Relaxed structures: amorphous Co57B24Ta19

A learned potential made each cell by melting and quenching, and DFT then relaxed it at 0 K.

A cell of the glass, with its volume free (24 B, 57 Co and 19 Ta atoms), relaxed in r2SCAN:
100
Lattice="10.232 0 0 0 10.232 0 0 0 10.232" pbc="T T T"
Ta 8.034 6.676 0.005
B 4.473 0.624 0.113
Co 0.251 6.385 0.052
Co 2.964 9.272 0.134
Co 7.935 2.613 0.161
Co 4.937 2.591 0.33
B 2.412 6.804 0.371
Ta 4.929 7.259 0.645
Ta 1.272 4.185 0.754
Ta 8.839 9.808 1.018
Co 0.721 8.303 1.053
B 5.035 4.711 1.331
Co 9.992 2.062 1.41
Ta 2.577 1.443 1.469
B 3.499 3.716 1.461
Co 9.006 4.645 1.499
Co 6.66 3.626 1.84
Co 6.58 5.965 1.852
Co 6.875 8.538 1.928
Co 4.807 9.964 1.916
Co 3.303 5.819 2.042
Ta 6.932 1.259 2.437
Ta 2.757 8.298 2.431
B 8.538 6.388 2.452
Co 0.721 10.106 2.524
Ta 0.744 6.128 2.71
B 0.28 3.754 2.777
Co 4.471 2.453 2.94
Co 9.17 8.244 2.906
B 7.686 4.816 3.158
Co 2.377 3.914 3.287
Co 8.674 3.004 3.371
Co 2.804 0.282 3.629
Co 9.089 0.565 3.67
Co 0.905 2.035 3.715
Ta 5.181 7.956 3.755
Ta 5.045 5.013 3.941
Co 7.262 6.847 3.943
Co 6.401 3.083 4.163
B 2.844 2.183 4.346
Co 2.927 6.38 4.328
Co 1.063 8.098 4.395
Co 7.316 9.437 4.381
Ta 5.08 0.581 4.628
Co 9.4 6.639 4.658
Co 0.185 4.205 4.791
B 9.364 8.938 4.805
B 9.524 2.135 5.05
Co 0.812 0.065 5.104
Co 7.973 4.747 5.118
B 1.07 6.118 5.084
Co 3.321 8.729 5.161
Co 7.518 1.761 5.431
Co 4.375 2.79 5.606
B 6.504 5.973 5.593
Ta 2.487 4.342 5.879
Co 2.96 0.762 5.985
Co 0.913 2.253 6.222
B 6.871 0.094 6.277
Ta 7.699 7.87 6.402
Co 5.443 8.998 6.428
B 1.749 9.13 6.449
Ta 4.507 6.676 6.452
Co 2.07 7.084 6.544
Co 10.15 8.245 6.594
Co 10.051 5.724 6.685
Ta 9.151 0.349 6.772
Co 8.845 3.367 6.768
Ta 6.16 4.016 6.794
B 2.989 2.288 7.172
B 0.407 3.934 7.224
Ta 5.114 1.181 7.629
Co 3.37 9.213 7.589
Co 1.309 0.462 7.7
Co 7.755 5.719 7.718
Co 7.44 1.846 7.97
Co 4.147 3.632 8.192
Co 7.08 9.641 8.164
Co 1.727 3.157 8.379
B 9.638 6.702 8.355
Ta 1.769 5.557 8.48
B 4.834 5.61 8.522
Co 6.157 7.298 8.503
B 7.766 3.739 8.595
Co 9.833 2.069 8.712
Co 3.587 7.221 8.816
Ta 1.276 8.337 8.787
Co 9.583 4.56 8.931
B 6.158 2.934 9.021
Co 9.04 8.643 8.958
B 8.498 0.592 9.14
Co 3.062 1.229 9.059
Co 4.997 9.285 9.206
Co 6.221 4.826 9.733
B 1.249 2.104 9.953
B 3.033 3.083 9.981
B 6.913 8.73 10.043
Co 0.676 0.221 10.069
Co 3.688 5.06 10.073
Co 6.613 0.591 10.214

A cell of the glass, with its volume free (24 B, 57 Co and 19 Ta atoms), relaxed in r2SCAN:
100
Lattice="10.2283 0 0 0 10.2283 0 0 0 10.2283" pbc="T T T"
Co 8.511 3.554 0.035
B 9.512 1.98 0.089
Ta 2.652 3.165 0.203
Co 6.792 5.466 0.312
Ta 7.561 7.995 0.309
Co 4.457 1.591 0.366
B 0.873 1.331 0.536
Co 5.055 7.157 0.469
Co 2.885 8.169 0.46
Ta 7.401 0.818 0.576
Co 1.1 6.785 1.16
B 3.365 9.928 1.291
Co 4.522 4.954 1.406
Co 0.363 3.071 1.52
Ta 6.26 3.272 1.635
Ta 0.847 9.256 1.562
B 3.418 6.728 1.716
Ta 8.889 5.17 1.856
Co 9.585 0.94 1.953
Co 2.273 1.246 1.973
B 6.295 9.295 2.02
B 9.537 7.435 2.091
Co 4.905 0.672 2.391
Ta 1.948 4.876 2.402
Co 8.298 9.017 2.388
Co 8.415 2.798 2.514
Co 3.897 2.877 2.538
Co 4.414 8.487 2.47
Ta 6.247 6.474 2.6
B 2.799 9.724 3.093
Co 7.075 0.823 3.172
B 0.245 2.185 3.306
Co 2.211 7.712 3.323
B 5.196 4.453 3.354
Co 0.316 6.196 3.545
Co 3.93 6.087 3.557
B 9.382 10.118 3.591
Co 1.968 2.916 3.91
Co 8.302 6.901 3.853
Co 10.226 8.43 3.873
Co 1.062 0.517 3.98
Co 9.831 3.92 4.022
Co 7.244 4.46 4.03
B 3.657 4.12 4.201
B 7.336 2.493 4.28
Co 5.313 2.556 4.438
B 3.668 8.722 4.402
Co 3.328 1.013 4.452
Co 9.019 1.495 4.542
Co 5.317 10.014 4.531
Co 5.451 7.653 4.66
Ta 7.656 9.131 4.922
Co 1.995 5.107 5.13
B 1.167 7.085 5.126
Co 5.221 5.124 5.372
B 10.038 10.137 5.433
Co 1.815 8.997 5.531
Co 3.327 7.08 5.684
Co 3.312 3.059 5.971
B 7.177 4.821 5.976
Ta 9.551 5.487 5.954
Co 9.599 8.068 5.983
Co 6.785 1.074 6.053
Ta 0.519 2.599 6.069
Co 8.231 3.151 6.083
Co 7.171 6.777 6.123
B 8.783 0.824 6.445
B 5.129 6.844 6.629
Co 1.911 0.83 6.712
Co 5.656 8.756 6.748
Ta 4.264 0.366 6.886
Ta 5.727 3.136 6.993
Co 1.263 6.98 7.125
B 1.827 9.104 7.503
Co 10.134 9.946 7.524
Co 4.411 5.245 7.599
Ta 1.97 4.651 7.783
Co 8.666 7.301 7.866
Co 9.769 3.911 7.956
Ta 7.479 9.658 8.042
Co 8.368 1.891 8.222
Co 3.364 2.351 8.206
Ta 7.599 5.047 8.256
B 10.125 5.862 8.276
Ta 3.499 7.648 8.295
Co 6.144 7.197 8.491
Co 5.819 1.385 8.688
Co 0.803 2.169 8.841
B 9.284 8.604 9.124
Co 0.949 8.362 9.155
B 1.36 6.458 9.265
Ta 2.359 0.206 9.352
Co 5.025 3.774 9.45
B 5.053 5.722 9.422
B 6.83 2.97 9.459
Co 9.725 0.104 9.828
Ta 5.156 9.452 9.898
Co 0.655 4.675 10.001
Co 3.054 5.683 9.999
Co 9.441 6.643 10.028

A cell of the glass, with its volume free (24 B, 57 Co and 19 Ta atoms), relaxed in r2SCAN:
100
Lattice="10.2488 0 0 0 10.2488 0 0 0 10.2488" pbc="T T T"
B 9.305 1.571 0.156
Ta 7.438 3.131 0.164
Co 7.147 0.516 0.449
Co 3.969 8.212 0.648
Co 3.791 5.747 0.704
B 6.039 8.393 0.741
Co 0.83 1.733 0.909
Co 3.347 1.634 1.013
Co 7.61 7.175 1.172
Co 10.206 7.891 1.245
Co 5.51 2.479 1.334
Ta 5.983 5.201 1.49
Ta 1.904 9.868 1.525
B 2.348 5.198 1.833
Ta 4.917 10.234 1.772
Co 9.1 2.503 1.935
Ta 9.129 10.045 1.894
Ta 8.901 5.192 1.957
Co 2.425 7.355 2.074
Co 3.763 3.746 2.177
Co 6.913 8.931 2.543
Ta 1.122 3.5 2.719
Co 4.9 7.259 2.741
Co 6.963 1.114 2.77
Co 0.702 6.087 2.881
Co 7.09 3.512 3.038
B 6.908 6.745 3.043
Co 2.852 1.638 3.307
Co 8.849 7.567 3.284
Co 0.415 1.05 3.436
Co 0.775 8.731 3.544
B 8.665 1.551 3.629
Co 5.09 2.27 3.677
B 8.954 3.353 3.744
Co 3.049 5.562 3.675
Co 3.412 9.101 3.659
B 2.283 7.38 4.101
B 3.402 3.561 4.176
B 1.887 0.066 4.265
Ta 5.462 4.998 4.316
Co 5.534 10.16 4.314
Co 7.994 5.675 4.416
Ta 8.752 9.698 4.72
Co 10.056 4.432 4.853
B 1.657 4.9 4.893
Ta 6.411 7.908 4.986
Co 0.284 6.826 5.063
Co 6.981 1.535 5.244
Co 4.117 7.031 5.301
Co 9.438 1.984 5.378
Co 3.408 0.624 5.527
Ta 1.629 2.567 5.494
B 8.648 7.364 5.504
Co 7.648 3.774 5.646
B 2.221 6.403 5.676
Co 2.145 8.552 5.698
B 4.3 9.039 5.737
Co 4.711 2.672 5.909
Co 0.725 0.184 6.025
Co 3.387 4.698 6.065
B 9.642 3.546 6.546
Co 8.921 5.647 6.625
Co 5.598 0.254 6.721
B 8.319 2.245 6.953
Ta 6.087 5.4 7.142
Co 8.485 10.159 7.122
B 2.267 1.046 7.205
Co 7.636 7.448 7.29
Co 5.192 7.985 7.274
Ta 10.241 8.089 7.284
Ta 1.023 4.942 7.408
Co 2.838 7.159 7.49
Co 6.414 2.7 7.582
B 6.744 9.143 7.579
Co 3.387 9.676 7.633
Co 2.75 2.912 7.706
B 4.56 3.684 7.694
B 1.296 9.969 7.926
Co 8.492 4.011 8.142
Ta 0.266 2.04 8.156
B 6.779 0.393 8.454
Co 3.397 5.171 8.523
Co 8.216 1.558 8.809
B 3.945 8.3 8.88
Co 9.367 6.262 8.974
Ta 4.774 1.656 9.174
Co 2.227 0.94 9.253
Co 5.47 9.427 9.308
Co 1.922 8.612 9.417
Co 5.276 4.211 9.524
B 3.218 6.907 9.512
Co 5.497 6.881 9.46
B 0.015 7.994 9.547
Ta 8.01 8.595 9.48
Co 7.355 5.513 9.597
Co 10.118 10.045 9.639
B 3.574 9.937 9.946
Ta 2.383 3.524 10.135
Co 9.991 3.821 10.101
Ta 1.184 6.073 10.228

A cell of the glass, with its volume free (24 B, 57 Co and 19 Ta atoms), relaxed in r2SCAN:
100
Lattice="10.2618 0 0 0 10.2618 0 0 0 10.2618" pbc="T T T"
Co 6.891 5.309 0.068
Co 1.765 0.006 0.374
Co 2.264 3.992 0.368
Co 5.279 7.457 0.449
B 8.843 2.257 0.484
Co 8.316 7.928 0.63
Co 3.349 5.929 0.733
Ta 6.581 1.352 0.936
Co 2.489 8.063 0.903
Co 5.132 3.506 0.982
Ta 0.751 6.183 1.213
Co 9.446 4.069 1.307
B 8.465 5.96 1.41
B 6.546 8.815 1.405
Ta 4.333 9.8 1.428
B 5.168 5.52 1.515
Co 0.205 8.926 1.665
B 4.44 1.827 1.879
Co 2.437 2.094 1.934
Ta 0.139 1.426 2.122
B 1.042 3.785 2.092
Co 6.682 6.674 2.2
Co 8.138 9.827 2.152
Ta 7.112 4.207 2.433
Co 8.191 1.93 2.621
Co 4.354 7.179 2.745
Ta 3.354 4.368 2.838
Co 2.179 9.995 2.801
B 5.369 2.765 2.964
Co 5.995 0.869 3.298
Ta 8.479 7.568 3.389
Co 6.059 8.791 3.399
Co 0.531 5.497 3.51
B 5.371 5.554 3.494
Ta 2.141 7.645 3.586
B 3.967 9.356 3.724
Co 1.303 3.112 3.939
Co 9.198 3.869 3.961
B 1.339 1.135 4.119
Ta 3.673 1.541 4.158
Ta 10.167 9.621 4.153
B 5.846 7.036 4.326
Co 7.717 0.006 4.631
Co 7.277 2.716 4.578
Co 5.179 3.846 4.607
B 2.037 5.036 4.65
B 0.149 7.331 4.612
Co 7.122 5.439 4.683
Co 3.763 5.908 4.813
B 5.242 10.009 4.892
Co 9.251 5.864 5.248
Ta 9.47 1.759 5.336
Co 4.311 8.114 5.294
Co 2.423 9.793 5.296
Co 3.014 3.573 5.557
Co 5.793 1.501 5.833
B 1.032 8.415 5.787
Co 1.408 6.459 5.927
Co 9.169 8.101 6.037
Co 1.6 1.72 6.052
Ta 6.721 8.518 6.145
B 6.44 3.563 6.19
Ta 0.648 4.086 6.322
Co 8.43 4.05 6.487
B 3.599 1.754 6.629
Ta 5.502 5.875 6.565
Co 4.414 10.056 6.83
B 7.95 6.627 6.855
B 7.505 2.261 6.996
Co 4.653 3.473 6.979
Co 0.216 9.898 7.049
Co 8.087 0.256 7.174
Co 3.055 5.405 7.179
Co 2.61 8.309 7.22
B 0.537 7.854 7.467
Co 9.784 6.1 7.551
B 4.866 8.246 7.569
Co 9.99 2.037 7.846
Co 2.478 3.071 8.074
Co 6.698 3.974 8.132
Ta 2.142 0.591 8.227
B 7.977 5.438 8.207
Co 8.633 8.279 8.325
Ta 5.252 1.594 8.364
Co 6.538 6.864 8.528
Co 3.975 7.033 8.848
Co 1.699 6.481 8.866
Co 7.662 1.781 9.043
Co 0.758 4.401 8.959
Co 8.853 3.767 9.172
Ta 4.453 4.556 9.172
B 2.244 8.528 9.222
Co 3.956 9.453 9.215
Ta 6.503 9.303 9.255
Co 0.339 8.235 9.585
Ta 9.363 0.104 9.812
Co 9.235 6.087 9.774
B 6.519 3.294 9.882
Co 0.721 2.243 10.054
Co 3.504 1.807 10.181
